Relaxed surfaces of SiNbSe (P4/nmm)

Miller indices refer to the conventional cell with roughly a = 3.5 Å, c = 7.9 Å. A slab's termination, or an adsorbate's site, needn't be the most stable one. Unless it was free, the lattice is the bulk crystal's, which may come from another functional.

A (001) slab (4 Nb, 4 Se and 4 Si atoms), relaxed in r2SCAN:
12
Lattice="3.4338 0 0 0 3.4338 0 0 0 30.9393" pbc="T T F"
Se 2.575 2.575 7.398
Nb 0.858 0.858 8.624
Si 2.575 0.858 10.621
Si 0.858 2.575 10.621
Nb 2.575 2.575 12.617
Se 0.858 0.858 13.843
Se 2.575 2.575 17.096
Nb 0.858 0.858 18.322
Si 2.575 0.858 20.318
Si 0.858 2.575 20.318
Nb 2.575 2.575 22.315
Se 0.858 0.858 23.541
